Relaxed structures: Fm-3m Co2MnGe(110) on Pm-3m SrTiO3(110)

1 cell of Co2MnGe(110) on 1 of SrTiO3(110), with [1-10] along [001]; the film is strained by −2.7% and −2.7% in the plane and +2.9% along its normal. The learned potential PET-MAD placed the film on the substrate, for up to three pairs of terminations. DFT then relaxed up to 6 Å on each side of the interface, with the rest of the substrate held and the rest of the film rigid, and the same atoms of each slab alone.

The interface (12 Co, 6 Ge, 6 Mn, 21 O, 7 Sr and 7 Ti atoms), relaxed in r2SCAN+rVV10:
59
Lattice="3.902 0 0 0 5.5182 0 0 0 44.8" pbc="T T F"
O 1.954 4.438 6.954
O 0.002 2.602 7.859
Sr 0.001 0.075 8.036
Ti 1.952 3.034 7.982
O 1.952 1.203 9.273
O 1.95 3.964 9.533
Ti 1.953 0.065 10.76
Sr 0.001 2.793 10.806
O 0 5.502 10.768
O 1.951 1.38 12.152
O 1.951 4.139 12.152
Sr 0 0 13.532
O 0 2.759 13.532
Ti 1.951 2.759 13.532
O 1.951 1.38 14.912
O 1.951 4.139 14.912
O 0 0 16.291
Ti 1.951 0 16.291
Sr 0 2.759 16.291
O 1.951 1.38 17.671
O 1.951 4.139 17.671
Sr 0 0 19.05
O 0 2.759 19.05
Ti 1.951 2.759 19.05
O 1.951 4.179 20.378
O 1.951 1.418 20.514
Ti 1.951 0.009 21.809
Sr 0 2.755 21.763
O 0 5.484 21.827
O 1.951 3.907 23.017
O 1.95 1.144 23.378
Ti 1.953 2.843 24.496
O 3.901 2.616 24.565
Sr 0 5.508 24.566
O 1.95 4.328 25.602
Mn 1.946 4.212 27.463
Ge 1.946 1.427 27.62
Co 3.897 2.767 27.633
Co 3.897 0.111 27.767
Co 1.945 2.839 29.639
Ge 3.896 4.188 29.65
Co 1.945 0.04 29.662
Mn 3.896 1.454 29.692
Co 3.896 0.065 31.701
Ge 1.945 1.441 31.689
Co 3.896 2.822 31.703
Mn 1.945 4.2 31.696
Co 1.945 0.063 33.733
Mn 3.896 1.443 33.733
Co 1.945 2.822 33.733
Ge 3.896 4.202 33.733
Co 3.896 0.063 35.797
Ge 1.945 1.443 35.797
Co 3.896 2.822 35.797
Mn 1.945 4.202 35.797
Co 1.945 0.063 37.86
Mn 3.896 1.443 37.86
Co 1.945 2.822 37.86
Ge 3.896 4.202 37.86

The strained slab of Fm-3m Co2MnGe(110) alone (12 Co, 6 Ge and 6 Mn atoms), relaxed in r2SCAN+rVV10:
24
Lattice="3.902 0 0 0 5.5182 0 0 0 24" pbc="T T F"
Co 3.893 0.152 6.939
Ge 1.942 1.481 6.895
Co 3.893 2.811 6.939
Mn 1.942 4.24 6.875
Ge 3.893 4.24 8.934
Co 1.942 0.097 8.959
Mn 3.893 1.481 8.961
Co 1.942 2.864 8.96
Co 3.892 0.106 10.994
Ge 1.941 1.481 10.987
Co 3.892 2.856 10.994
Mn 1.941 4.24 10.991
Co 1.942 0.101 13.031
Mn 3.892 1.481 13.031
Co 1.942 2.86 13.031
Ge 3.892 4.24 13.031
Co 3.892 0.101 15.095
Ge 1.942 1.481 15.095
Co 3.892 2.86 15.095
Mn 1.942 4.24 15.095
Co 1.942 0.101 17.158
Mn 3.892 1.481 17.158
Co 1.942 2.86 17.158
Ge 3.892 4.24 17.158
